Relaxed surfaces of SnO2 (I41/amd)

Miller indices refer to the conventional cell with roughly a = 4.0 Å, c = 10.2 Å. A slab's termination, or an adsorbate's site, needn't be the most stable one. Unless it was free, the lattice is the bulk crystal's, which may come from another functional.

A (101) slab (16 O and 8 Sn atoms), relaxed in r2SCAN:
24
Lattice="3.999 0 0 -1.9995 5.4808 0 0 0 27.8971" pbc="T T F"
O 1.999 2.363 7.163
O 0 4.678 7.875
Sn 1.999 4.114 8.035
O 0 0.58 8.661
Sn 1.999 1.114 8.752
O 1.999 3.003 9.702
O 1.999 0.697 10.816
Sn 1.999 2.592 11.69
O 0 3.03 11.848
O 1.999 4.553 12.383
Sn 0 4.988 12.514
O 1.999 1.397 13.334
O 0 4.645 14.563
Sn 1.999 1.055 15.383
O 0 1.49 15.515
O 1.999 3.013 16.049
Sn 0 3.451 16.207
O 0 5.346 17.081
O 0 3.04 18.196
Sn 0 4.929 19.145
O 1.999 5.463 19.236
Sn 0 1.929 19.862
O 1.999 1.365 20.022
O 0 3.68 20.734

A (100) slab (24 O and 12 Sn atoms), relaxed in r2SCAN:
36
Lattice="3.999 0 0 0 10.2061 0 0 0 24.2774" pbc="T T F"
O 1.999 0.51 6.918
O 0 2.041 6.918
O 1.999 4.492 7.09
O 0 8.265 7.09
Sn 1.999 2.562 7.251
Sn 0 10.196 7.251
Sn 1.999 5.08 9.051
O 0 5.582 9.096
O 1.999 7.176 9.096
Sn 0 7.678 9.051
O 1.999 2.905 9.202
O 0 9.853 9.202
O 1.999 4.604 11.082
O 0 8.153 11.082
Sn 0 0.013 11.214
O 1.999 0.467 11.222
O 0 2.084 11.222
Sn 1.999 2.539 11.214
Sn 1.999 5.116 13.064
O 0 5.57 13.056
O 1.999 7.187 13.056
Sn 0 7.642 13.064
O 1.999 3.05 13.196
O 0 9.707 13.196
O 1.999 4.75 15.075
O 0 8.008 15.075
O 1.999 0.479 15.181
O 0 2.073 15.181
Sn 1.999 2.575 15.226
Sn 0 10.183 15.226
Sn 1.999 5.093 17.026
Sn 0 7.665 17.026
O 1.999 3.162 17.188
O 0 9.595 17.188
O 0 5.613 17.359
O 1.999 7.144 17.359

A (213) slab (28 O and 14 Sn atoms), relaxed in r2SCAN:
42
Lattice="5.8341 0 0 1.3705 8.8363 0 0 0 26.1075" pbc="T T F"
O 2.92 7.825 7.185
O 4.444 0.135 7.552
Sn 4.574 7.556 8.24
Sn 1.659 8.588 8.532
O 1.46 4.215 8.777
O 4.36 5.559 8.921
O 6.361 7.09 9.234
O 3.432 8.395 9.661
Sn 3.129 4.141 9.789
Sn 6.141 5.276 10.056
O 5.862 0.988 10.212
O 2.917 2.248 10.609
O 4.934 3.763 10.684
O 2.097 5.166 11.158
Sn 1.77 0.676 11.313
Sn 4.698 1.956 11.627
O 5.754 6.274 11.878
O 3.607 0.334 12.208
O 2.809 7.766 12.35
O 0.658 1.777 12.634
Sn 1.71 6.12 12.912
Sn 4.652 7.372 13.196
O 4.333 2.878 13.474
O 3.553 5.725 13.758
O 1.385 4.321 13.9
O 6.443 7.217 14.229
Sn 6.128 2.699 14.48
Sn 3.222 3.98 14.795
O 4.266 8.326 14.949
O 5.892 0.892 15.423
O 2.074 2.407 15.499
O 4.964 3.667 15.896
Sn 6.055 8.215 16.051
Sn 1.863 0.514 16.319
O 2.93 5.096 16.446
O 5.835 6.402 16.874
O 2.002 7.933 17.187
O 3.532 0.44 17.33
Sn 4.703 4.903 17.575
Sn 1.788 5.936 17.868
O 6.381 4.52 18.556
O 3.442 5.666 18.923
